Relaxed structures from a DFT study of these cases:
- a 2-atom Ni cluster on Ti(0001)
- a single Ni adatom on Ti(0001)
- a 3-atom Ni cluster on Ti(0001)
- a 4-atom Ni cluster on Ti(0001)
- a 5-atom Ni cluster on Ti(0001)
- a 6-atom Ni cluster on Ti(0001)

They can include metastable forms and reference structures, such as a clean host or a free molecule. Learned potentials proposed many of the starting structures, and made any amorphous part.

A slab (Ni5Ti64, net moment 9.1 μB), relaxed in r2SCAN+rVV10 with the first 32 atoms held:
69
Lattice="11.712 0 0 5.856 10.1429 0 0 0 25.4" pbc="T T F"
Ti 0 0 2
Ti 2.928 0 2
Ti 5.856 0 2
Ti 8.784 0 2
Ti 1.464 2.535 2
Ti 4.392 2.535 2
Ti 7.32 2.535 2
Ti 10.248 2.535 2
Ti 2.928 5.072 2
Ti 5.856 5.072 2
Ti 8.784 5.072 2
Ti 11.712 5.072 2
Ti 4.392 7.607 2
Ti 7.32 7.607 2
Ti 10.248 7.607 2
Ti 13.176 7.607 2
Ti 2.928 1.691 4.313
Ti 5.856 1.691 4.313
Ti 8.784 1.691 4.313
Ti 11.712 1.691 4.313
Ti 4.392 4.226 4.313
Ti 7.32 4.226 4.313
Ti 10.248 4.226 4.313
Ti 13.176 4.226 4.313
Ti 5.856 6.762 4.313
Ti 8.784 6.762 4.313
Ti 11.712 6.762 4.313
Ti 14.64 6.762 4.313
Ti 7.32 9.297 4.313
Ti 10.248 9.297 4.313
Ti 13.176 9.297 4.313
Ti 16.104 9.297 4.313
Ti 1.546 2.46 6.602
Ti 7.253 2.526 6.747
Ti 10.221 2.619 6.669
Ti 11.601 5.067 6.7
Ti 3.023 5.186 6.687
Ti 5.821 10.058 6.66
Ti 2.959 0.067 6.786
Ti 4.299 2.564 6.838
Ti 5.856 5.043 6.794
Ti 8.82 5.009 6.839
Ti 7.358 7.531 6.751
Ti 13.172 7.558 6.76
Ti 10.22 7.65 6.775
Ti 11.744 10.13 6.79
Ti 14.721 10.123 6.801
Ti 16.094 7.693 6.859
Ti 11.721 1.699 8.719
Ti 13.222 4.225 8.663
Ti 8.758 1.753 8.893
Ti 7.315 9.249 8.871
Ti 5.77 1.693 8.963
Ti 7.32 4.204 8.989
Ti 4.32 4.256 9.032
Ti 8.834 6.695 8.987
Ti 11.72 6.707 8.954
Ti 5.846 6.753 8.963
Ti 14.616 6.777 9.039
Ti 10.231 9.309 8.987
Ti 13.208 9.268 8.97
Ti 2.767 1.684 9.161
Ti 10.393 4.125 9.227
Ti 16.204 9.457 9.192
Ni 12.984 5.509 10.549
Ni 0.882 0.659 10.603
Ni 10.403 1.709 10.623
Ni 12.439 3.12 10.61
Ni 11.829 1.882 12.458

A slab (Ni5Ti64, net moment 13.2 μB), relaxed in RPBE with the first 32 atoms held:
69
Lattice="11.8676 0 0 5.9338 10.2777 0 0 0 25.7376" pbc="T T F"
Ti 0 0 2.027
Ti 2.967 0 2.027
Ti 5.934 0 2.027
Ti 8.9 0 2.027
Ti 1.483 2.569 2.027
Ti 4.451 2.569 2.027
Ti 7.418 2.569 2.027
Ti 10.384 2.569 2.027
Ti 2.967 5.139 2.027
Ti 5.934 5.139 2.027
Ti 8.9 5.139 2.027
Ti 11.867 5.139 2.027
Ti 4.451 7.708 2.027
Ti 7.418 7.708 2.027
Ti 10.384 7.708 2.027
Ti 13.351 7.708 2.027
Ti 2.967 1.713 4.37
Ti 5.934 1.713 4.37
Ti 8.9 1.713 4.37
Ti 11.867 1.713 4.37
Ti 4.451 4.282 4.37
Ti 7.418 4.282 4.37
Ti 10.384 4.282 4.37
Ti 13.351 4.282 4.37
Ti 5.934 6.852 4.37
Ti 8.9 6.852 4.37
Ti 11.867 6.852 4.37
Ti 14.835 6.852 4.37
Ti 7.418 9.421 4.37
Ti 10.384 9.421 4.37
Ti 13.351 9.421 4.37
Ti 16.318 9.421 4.37
Ti 1.538 2.545 6.705
Ti 17.757 10.228 6.696
Ti 2.964 0.024 6.783
Ti 8.891 0.031 6.774
Ti 7.383 2.529 6.848
Ti 10.343 2.65 6.796
Ti 5.962 5.138 6.82
Ti 11.835 5.109 6.752
Ti 3.01 5.184 6.79
Ti 7.393 7.637 6.822
Ti 4.441 7.652 6.842
Ti 13.421 7.711 6.834
Ti 10.308 7.786 6.836
Ti 4.464 2.552 6.875
Ti 8.982 5.145 6.886
Ti 11.827 10.236 6.903
Ti 11.881 1.673 8.92
Ti 13.383 4.263 8.925
Ti 11.833 6.874 8.936
Ti 4.479 4.312 9.017
Ti 7.461 4.274 9.001
Ti 7.365 9.41 8.975
Ti 16.292 9.396 8.992
Ti 2.918 1.711 9.064
Ti 5.959 1.679 9.129
Ti 8.945 1.701 9.061
Ti 5.915 6.808 9.067
Ti 8.891 6.865 9.088
Ti 13.389 9.422 9.073
Ti 10.257 9.484 9.135
Ti 10.546 4.292 9.185
Ti 14.747 6.8 9.167
Ni 12.22 3.142 10.743
Ni 12.841 5.7 10.711
Ni 9.106 0.057 10.795
Ni 2.456 0.199 10.818
Ni 11.748 0.268 10.757

A slab (Ni6Ti64, net moment 11 μB), relaxed in PBEsol with the first 32 atoms held:
70
Lattice="11.6044 0 0 5.8022 10.0497 0 0 0 25.1666" pbc="T T F"
Ti 0 0 1.982
Ti 2.901 0 1.982
Ti 5.802 0 1.982
Ti 8.703 0 1.982
Ti 1.45 2.512 1.982
Ti 4.352 2.512 1.982
Ti 7.253 2.512 1.982
Ti 10.154 2.512 1.982
Ti 2.901 5.025 1.982
Ti 5.802 5.025 1.982
Ti 8.703 5.025 1.982
Ti 11.604 5.025 1.982
Ti 4.352 7.537 1.982
Ti 7.253 7.537 1.982
Ti 10.154 7.537 1.982
Ti 13.055 7.537 1.982
Ti 2.901 1.675 4.273
Ti 5.802 1.675 4.273
Ti 8.703 1.675 4.273
Ti 11.604 1.675 4.273
Ti 4.352 4.187 4.273
Ti 7.253 4.187 4.273
Ti 10.154 4.187 4.273
Ti 13.055 4.187 4.273
Ti 5.802 6.7 4.273
Ti 8.703 6.7 4.273
Ti 11.604 6.7 4.273
Ti 14.506 6.7 4.273
Ti 7.253 9.212 4.273
Ti 10.154 9.212 4.273
Ti 13.055 9.212 4.273
Ti 15.956 9.212 4.273
Ti 10.04 2.405 6.526
Ti 13.019 2.667 6.526
Ti 5.955 10.005 6.527
Ti 8.657 0.055 6.606
Ti 4.485 2.561 6.593
Ti 11.676 5.04 6.606
Ti 8.597 5.117 6.592
Ti 4.328 7.399 6.593
Ti 8.681 9.982 6.606
Ti 5.756 0.02 6.666
Ti 5.803 5.026 6.663
Ti 10.163 7.487 6.666
Ti 13.097 7.569 6.666
Ti 7.333 2.495 6.813
Ti 14.452 4.966 6.813
Ti 7.23 7.615 6.813
Ti 11.605 1.676 8.599
Ti 2.902 1.765 8.599
Ti 10.078 4.145 8.598
Ti 16.034 9.168 8.6
Ti 11.636 6.662 8.833
Ti 10.107 9.207 8.833
Ti 13.075 9.259 8.831
Ti 5.735 1.641 8.93
Ti 4.394 4.15 8.869
Ti 7.268 4.243 8.868
Ti 5.75 6.685 8.868
Ti 8.77 6.661 8.928
Ti 14.51 6.778 8.93
Ti 8.844 1.553 9.046
Ti 12.88 4.13 9.046
Ti 7.292 9.396 9.045
Ni 3.838 0.801 10.439
Ni 10.444 5.438 10.438
Ni 14.728 8.841 10.438
Ni 10.799 0.477 10.462
Ni 1.441 1.579 10.461
Ni 10.968 2.974 10.461

A slab (Ni6Ti64, net moment 11.1 μB), relaxed in PBEsol with the first 32 atoms held:
70
Lattice="11.6044 0 0 5.8022 10.0497 0 0 0 25.1666" pbc="T T F"
Ti 0 0 1.982
Ti 2.901 0 1.982
Ti 5.802 0 1.982
Ti 8.703 0 1.982
Ti 1.45 2.512 1.982
Ti 4.352 2.512 1.982
Ti 7.253 2.512 1.982
Ti 10.154 2.512 1.982
Ti 2.901 5.025 1.982
Ti 5.802 5.025 1.982
Ti 8.703 5.025 1.982
Ti 11.604 5.025 1.982
Ti 4.352 7.537 1.982
Ti 7.253 7.537 1.982
Ti 10.154 7.537 1.982
Ti 13.055 7.537 1.982
Ti 2.901 1.675 4.273
Ti 5.802 1.675 4.273
Ti 8.703 1.675 4.273
Ti 11.604 1.675 4.273
Ti 4.352 4.187 4.273
Ti 7.253 4.187 4.273
Ti 10.154 4.187 4.273
Ti 13.055 4.187 4.273
Ti 5.802 6.7 4.273
Ti 8.703 6.7 4.273
Ti 11.604 6.7 4.273
Ti 14.506 6.7 4.273
Ti 7.253 9.212 4.273
Ti 10.154 9.212 4.273
Ti 13.055 9.212 4.273
Ti 15.956 9.212 4.273
Ti 8.852 4.962 6.512
Ti 7.149 7.429 6.533
Ti 11.495 0.106 6.607
Ti 7.216 2.385 6.552
Ti 5.716 5.115 6.569
Ti 13.111 7.569 6.618
Ti 10.211 7.661 6.563
Ti 8.783 10.013 6.611
Ti 14.519 9.969 6.641
Ti 1.505 2.49 6.687
Ti 4.463 2.508 6.666
Ti 10.193 2.598 6.718
Ti 11.569 4.966 6.705
Ti 14.393 5.03 6.681
Ti 5.768 0.016 6.845
Ti 4.436 7.546 6.761
Ti 7.26 4.19 8.556
Ti 8.722 6.716 8.583
Ti 7.184 9.198 8.605
Ti 8.723 1.65 8.741
Ti 11.637 6.731 8.728
Ti 2.968 1.635 8.82
Ti 4.303 4.239 8.762
Ti 14.515 6.718 8.84
Ti 11.676 1.685 8.915
Ti 12.988 4.152 8.909
Ti 13.099 9.182 8.874
Ti 16.003 9.238 8.893
Ti 5.884 1.824 9.02
Ti 10.055 4.272 9.095
Ti 5.909 6.622 9.053
Ti 10.015 9.155 9.055
Ni 1.767 0.453 10.435
Ni 5.886 4.113 10.448
Ni 8.091 3.081 10.451
Ni 7.882 5.542 10.469
Ni 10.072 6.649 10.461
Ni 8.025 8.027 10.452

A slab (Ni6Ti64, net moment 11.7 μB), relaxed in PBEsol with the first 32 atoms held:
70
Lattice="11.6044 0 0 5.8022 10.0497 0 0 0 25.1666" pbc="T T F"
Ti 0 0 1.982
Ti 2.901 0 1.982
Ti 5.802 0 1.982
Ti 8.703 0 1.982
Ti 1.45 2.512 1.982
Ti 4.352 2.512 1.982
Ti 7.253 2.512 1.982
Ti 10.154 2.512 1.982
Ti 2.901 5.025 1.982
Ti 5.802 5.025 1.982
Ti 8.703 5.025 1.982
Ti 11.604 5.025 1.982
Ti 4.352 7.537 1.982
Ti 7.253 7.537 1.982
Ti 10.154 7.537 1.982
Ti 13.055 7.537 1.982
Ti 2.901 1.675 4.273
Ti 5.802 1.675 4.273
Ti 8.703 1.675 4.273
Ti 11.604 1.675 4.273
Ti 4.352 4.187 4.273
Ti 7.253 4.187 4.273
Ti 10.154 4.187 4.273
Ti 13.055 4.187 4.273
Ti 5.802 6.7 4.273
Ti 8.703 6.7 4.273
Ti 11.604 6.7 4.273
Ti 14.506 6.7 4.273
Ti 7.253 9.212 4.273
Ti 10.154 9.212 4.273
Ti 13.055 9.212 4.273
Ti 15.956 9.212 4.273
Ti 8.582 4.956 6.522
Ti 5.833 0.071 6.592
Ti 10.214 2.384 6.596
Ti 13.023 2.503 6.62
Ti 2.979 5.017 6.592
Ti 11.621 5.094 6.557
Ti 10.222 7.518 6.557
Ti 15.958 7.57 6.647
Ti 7.172 7.654 6.597
Ti 8.68 10.027 6.621
Ti 14.535 10.037 6.647
Ti 0.087 0.049 6.738
Ti 12.995 7.503 6.654
Ti 4.396 2.539 6.827
Ti 7.288 2.514 6.756
Ti 5.821 5.053 6.756
Ti 10.1 4.16 8.596
Ti 8.653 6.666 8.598
Ti 13.11 4.224 8.729
Ti 10.214 9.241 8.731
Ti 2.869 1.656 8.831
Ti 14.519 6.727 8.778
Ti 13.085 9.211 8.777
Ti 16.026 9.253 8.817
Ti 8.782 1.678 8.87
Ti 11.647 1.795 8.947
Ti 7.287 4.207 8.941
Ti 5.843 6.766 8.868
Ti 7.379 9.188 8.947
Ti 5.885 1.571 8.957
Ti 4.302 4.312 8.958
Ti 11.533 6.658 9.17
Ni 9.299 5.367 10.428
Ni 11.461 4.166 10.451
Ni 13.416 5.651 10.547
Ni 9.342 7.838 10.453
Ni 11.605 8.789 10.547
Ni 11.249 6.491 11.355

A slab (Ni6Ti64, net moment 11.7 μB), relaxed in PBEsol with the first 32 atoms held:
70
Lattice="11.6044 0 0 5.8022 10.0497 0 0 0 25.1666" pbc="T T F"
Ti 0 0 1.982
Ti 2.901 0 1.982
Ti 5.802 0 1.982
Ti 8.703 0 1.982
Ti 1.45 2.512 1.982
Ti 4.352 2.512 1.982
Ti 7.253 2.512 1.982
Ti 10.154 2.512 1.982
Ti 2.901 5.025 1.982
Ti 5.802 5.025 1.982
Ti 8.703 5.025 1.982
Ti 11.604 5.025 1.982
Ti 4.352 7.537 1.982
Ti 7.253 7.537 1.982
Ti 10.154 7.537 1.982
Ti 13.055 7.537 1.982
Ti 2.901 1.675 4.273
Ti 5.802 1.675 4.273
Ti 8.703 1.675 4.273
Ti 11.604 1.675 4.273
Ti 4.352 4.187 4.273
Ti 7.253 4.187 4.273
Ti 10.154 4.187 4.273
Ti 13.055 4.187 4.273
Ti 5.802 6.7 4.273
Ti 8.703 6.7 4.273
Ti 11.604 6.7 4.273
Ti 14.506 6.7 4.273
Ti 7.253 9.212 4.273
Ti 10.154 9.212 4.273
Ti 13.055 9.212 4.273
Ti 15.956 9.212 4.273
Ti 1.577 2.44 6.517
Ti 7.181 2.507 6.597
Ti 10.139 2.582 6.555
Ti 11.538 5.004 6.554
Ti 2.983 5.143 6.592
Ti 13.084 7.517 6.621
Ti 10.123 7.605 6.596
Ti 5.744 9.923 6.592
Ti 14.54 10.037 6.622
Ti 8.763 4.992 6.659
Ti 5.804 5.054 6.653
Ti 7.23 7.523 6.654
Ti 15.879 7.585 6.736
Ti 2.874 0 6.754
Ti 5.762 0.024 6.821
Ti 4.338 2.542 6.754
Ti 11.667 1.648 8.59
Ti 13.111 4.147 8.588
Ti 8.664 1.707 8.731
Ti 11.558 6.72 8.728
Ti 7.246 4.208 8.788
Ti 5.74 6.736 8.82
Ti 8.684 6.696 8.789
Ti 13.093 9.192 8.831
Ti 2.882 1.687 8.938
Ti 5.86 1.791 8.949
Ti 4.304 4.25 8.868
Ti 14.391 6.672 8.945
Ti 7.179 9.224 8.867
Ti 15.925 9.328 8.945
Ti 10.085 9.104 8.952
Ti 10.227 4.147 9.154
Ni 10.327 1.626 10.448
Ni 12.503 2.834 10.42
Ni 12.464 5.324 10.446
Ni 8.382 3.133 10.549
Ni 10.186 6.256 10.549
Ni 10.556 3.96 11.333

A slab (Ni6Ti64, net moment 12.5 μB), relaxed in r2SCAN+rVV10 with the first 32 atoms held:
70
Lattice="11.712 0 0 5.856 10.1429 0 0 0 25.4" pbc="T T F"
Ti 0 0 2
Ti 2.928 0 2
Ti 5.856 0 2
Ti 8.784 0 2
Ti 1.464 2.535 2
Ti 4.392 2.535 2
Ti 7.32 2.535 2
Ti 10.248 2.535 2
Ti 2.928 5.072 2
Ti 5.856 5.072 2
Ti 8.784 5.072 2
Ti 11.712 5.072 2
Ti 4.392 7.607 2
Ti 7.32 7.607 2
Ti 10.248 7.607 2
Ti 13.176 7.607 2
Ti 2.928 1.691 4.313
Ti 5.856 1.691 4.313
Ti 8.784 1.691 4.313
Ti 11.712 1.691 4.313
Ti 4.392 4.226 4.313
Ti 7.32 4.226 4.313
Ti 10.248 4.226 4.313
Ti 13.176 4.226 4.313
Ti 5.856 6.762 4.313
Ti 8.784 6.762 4.313
Ti 11.712 6.762 4.313
Ti 14.64 6.762 4.313
Ti 7.32 9.297 4.313
Ti 10.248 9.297 4.313
Ti 13.176 9.297 4.313
Ti 16.104 9.297 4.313
Ti 10.141 2.428 6.636
Ti 13.136 2.682 6.636
Ti 6.003 10.104 6.636
Ti 8.741 0.048 6.708
Ti 4.503 2.581 6.7
Ti 8.689 5.145 6.699
Ti 11.775 5.085 6.708
Ti 4.376 7.488 6.7
Ti 8.764 10.081 6.709
Ti 5.811 0.018 6.769
Ti 5.856 5.071 6.825
Ti 10.256 7.559 6.769
Ti 13.214 7.638 6.769
Ti 7.384 2.502 6.892
Ti 14.579 5.032 6.892
Ti 7.316 7.68 6.892
Ti 11.712 1.69 8.721
Ti 2.907 1.758 8.726
Ti 10.2 4.174 8.725
Ti 16.173 9.282 8.726
Ti 4.361 4.202 9.021
Ti 7.357 4.212 9.02
Ti 11.743 6.734 8.96
Ti 5.85 6.801 9.021
Ti 10.208 9.285 8.959
Ti 13.185 9.338 8.959
Ti 5.789 1.659 9.055
Ti 8.845 6.72 9.055
Ti 14.646 6.835 9.055
Ti 8.916 1.585 9.199
Ti 13.019 4.165 9.199
Ti 7.345 9.464 9.199
Ni 10.913 0.489 10.599
Ni 3.817 0.789 10.564
Ni 1.439 1.599 10.599
Ni 11.071 2.982 10.599
Ni 10.583 5.447 10.564
Ni 14.878 8.976 10.564

A slab (Ni6Ti64, net moment 15.5 μB), relaxed in RPBE with the first 32 atoms held:
70
Lattice="11.8676 0 0 5.9338 10.2777 0 0 0 25.7376" pbc="T T F"
Ti 0 0 2.027
Ti 2.967 0 2.027
Ti 5.934 0 2.027
Ti 8.9 0 2.027
Ti 1.483 2.569 2.027
Ti 4.451 2.569 2.027
Ti 7.418 2.569 2.027
Ti 10.384 2.569 2.027
Ti 2.967 5.139 2.027
Ti 5.934 5.139 2.027
Ti 8.9 5.139 2.027
Ti 11.867 5.139 2.027
Ti 4.451 7.708 2.027
Ti 7.418 7.708 2.027
Ti 10.384 7.708 2.027
Ti 13.351 7.708 2.027
Ti 2.967 1.713 4.37
Ti 5.934 1.713 4.37
Ti 8.9 1.713 4.37
Ti 11.867 1.713 4.37
Ti 4.451 4.282 4.37
Ti 7.418 4.282 4.37
Ti 10.384 4.282 4.37
Ti 13.351 4.282 4.37
Ti 5.934 6.852 4.37
Ti 8.9 6.852 4.37
Ti 11.867 6.852 4.37
Ti 14.835 6.852 4.37
Ti 7.418 9.421 4.37
Ti 10.384 9.421 4.37
Ti 13.351 9.421 4.37
Ti 16.318 9.421 4.37
Ti 10.277 2.482 6.705
Ti 13.329 2.706 6.705
Ti 6.063 10.229 6.705
Ti 5.892 0.024 6.821
Ti 8.876 0.051 6.769
Ti 4.566 2.609 6.769
Ti 5.934 5.139 6.821
Ti 11.924 5.134 6.769
Ti 8.809 5.22 6.769
Ti 4.426 7.588 6.769
Ti 10.384 7.661 6.82
Ti 13.393 7.733 6.82
Ti 8.869 10.231 6.769
Ti 7.482 2.533 6.967
Ti 14.77 5.102 6.966
Ti 7.417 7.783 6.967
Ti 11.867 1.713 8.84
Ti 2.968 1.788 8.845
Ti 10.318 4.246 8.845
Ti 16.383 9.382 8.845
Ti 11.899 6.816 9.017
Ti 10.337 9.412 9.018
Ti 13.366 9.467 9.018
Ti 5.855 1.67 9.141
Ti 4.487 4.263 9.056
Ti 7.415 4.325 9.056
Ti 5.898 6.829 9.056
Ti 8.978 6.806 9.142
Ti 14.836 6.942 9.142
Ti 9.037 1.595 9.233
Ti 13.18 4.224 9.233
Ti 7.451 9.598 9.233
Ni 10.987 0.51 10.74
Ni 3.949 0.758 10.709
Ni 1.482 1.55 10.741
Ni 11.268 3.078 10.741
Ni 10.723 5.61 10.709
Ni 15 9.049 10.709

A slab (Ni6Ti64, net moment 9.7 μB), relaxed in r2SCAN+rVV10 with the first 32 atoms held:
70
Lattice="11.712 0 0 5.856 10.1429 0 0 0 25.4" pbc="T T F"
Ti 0 0 2
Ti 2.928 0 2
Ti 5.856 0 2
Ti 8.784 0 2
Ti 1.464 2.535 2
Ti 4.392 2.535 2
Ti 7.32 2.535 2
Ti 10.248 2.535 2
Ti 2.928 5.072 2
Ti 5.856 5.072 2
Ti 8.784 5.072 2
Ti 11.712 5.072 2
Ti 4.392 7.607 2
Ti 7.32 7.607 2
Ti 10.248 7.607 2
Ti 13.176 7.607 2
Ti 2.928 1.691 4.313
Ti 5.856 1.691 4.313
Ti 8.784 1.691 4.313
Ti 11.712 1.691 4.313
Ti 4.392 4.226 4.313
Ti 7.32 4.226 4.313
Ti 10.248 4.226 4.313
Ti 13.176 4.226 4.313
Ti 5.856 6.762 4.313
Ti 8.784 6.762 4.313
Ti 11.712 6.762 4.313
Ti 14.64 6.762 4.313
Ti 7.32 9.297 4.313
Ti 10.248 9.297 4.313
Ti 13.176 9.297 4.313
Ti 16.104 9.297 4.313
Ti 10.254 7.671 6.607
Ti 8.779 5.031 6.676
Ti 11.69 5.016 6.651
Ti 13.253 7.641 6.722
Ti 7.231 7.655 6.714
Ti 0.023 0.019 6.798
Ti 8.767 0.01 6.801
Ti 1.465 2.515 6.777
Ti 4.382 2.525 6.82
Ti 7.328 2.542 6.795
Ti 10.263 2.496 6.769
Ti 5.888 5.101 6.792
Ti 14.612 5.109 6.778
Ti 4.39 7.549 6.826
Ti 8.768 10.126 6.788
Ti 11.751 10.124 6.768
Ti 11.683 6.742 8.769
Ti 8.806 6.788 8.762
Ti 10.219 4.242 8.934
Ti 13.116 4.241 8.948
Ti 16.122 9.29 8.946
Ti 2.899 1.667 9.016
Ti 5.879 1.66 8.977
Ti 8.802 1.695 9.005
Ti 11.713 1.718 9.048
Ti 4.388 4.269 8.976
Ti 7.356 4.256 8.997
Ti 10.273 9.265 8.951
Ti 5.926 6.757 9.069
Ti 14.584 6.764 9.075
Ti 13.171 9.243 9.055
Ti 7.34 9.262 9.058
Ni 7.736 5.945 10.618
Ni 9.04 8.143 10.634
Ni 11.569 8.133 10.631
Ni 11.614 3.741 10.675
Ni 12.783 5.928 10.652
Ni 10.279 5.972 10.657

A slab (Ni6Ti64, net moment 12.3 μB), relaxed in RPBE with the first 32 atoms held:
70
Lattice="11.8676 0 0 5.9338 10.2777 0 0 0 25.7376" pbc="T T F"
Ti 0 0 2.027
Ti 2.967 0 2.027
Ti 5.934 0 2.027
Ti 8.9 0 2.027
Ti 1.483 2.569 2.027
Ti 4.451 2.569 2.027
Ti 7.418 2.569 2.027
Ti 10.384 2.569 2.027
Ti 2.967 5.139 2.027
Ti 5.934 5.139 2.027
Ti 8.9 5.139 2.027
Ti 11.867 5.139 2.027
Ti 4.451 7.708 2.027
Ti 7.418 7.708 2.027
Ti 10.384 7.708 2.027
Ti 13.351 7.708 2.027
Ti 2.967 1.713 4.37
Ti 5.934 1.713 4.37
Ti 8.9 1.713 4.37
Ti 11.867 1.713 4.37
Ti 4.451 4.282 4.37
Ti 7.418 4.282 4.37
Ti 10.384 4.282 4.37
Ti 13.351 4.282 4.37
Ti 5.934 6.852 4.37
Ti 8.9 6.852 4.37
Ti 11.867 6.852 4.37
Ti 14.835 6.852 4.37
Ti 7.418 9.421 4.37
Ti 10.384 9.421 4.37
Ti 13.351 9.421 4.37
Ti 16.318 9.421 4.37
Ti 10.417 2.509 6.741
Ti 8.849 5.125 6.743
Ti 11.916 5.14 6.685
Ti 10.366 7.71 6.71
Ti 2.951 0.018 6.806
Ti 7.384 2.631 6.838
Ti 3 5.148 6.804
Ti 4.488 7.689 6.847
Ti 13.384 7.738 6.779
Ti 7.375 7.761 6.788
Ti 14.798 10.209 6.83
Ti 11.944 10.274 6.848
Ti 11.839 0.056 6.869
Ti 4.407 2.527 6.905
Ti 13.308 2.52 6.856
Ti 5.991 5.16 6.901
Ti 10.413 4.295 8.891
Ti 11.828 6.83 8.944
Ti 8.895 1.686 8.968
Ti 4.482 4.29 9.042
Ti 13.369 4.314 9.006
Ti 8.884 6.871 8.961
Ti 10.364 9.406 9.006
Ti 16.31 9.406 9.042
Ti 2.898 1.678 9.105
Ti 5.97 1.696 9.08
Ti 14.82 6.848 9.06
Ti 5.979 6.897 9.092
Ti 7.411 9.449 9.066
Ti 11.78 1.797 9.191
Ti 7.541 4.259 9.16
Ti 13.315 9.329 9.156
Ni 9.379 3.231 10.725
Ni 9.026 8.395 10.749
Ni 11.834 3.889 10.797
Ni 10.316 5.981 10.762
Ni 13.144 6.112 10.76
Ni 11.604 8.288 10.803
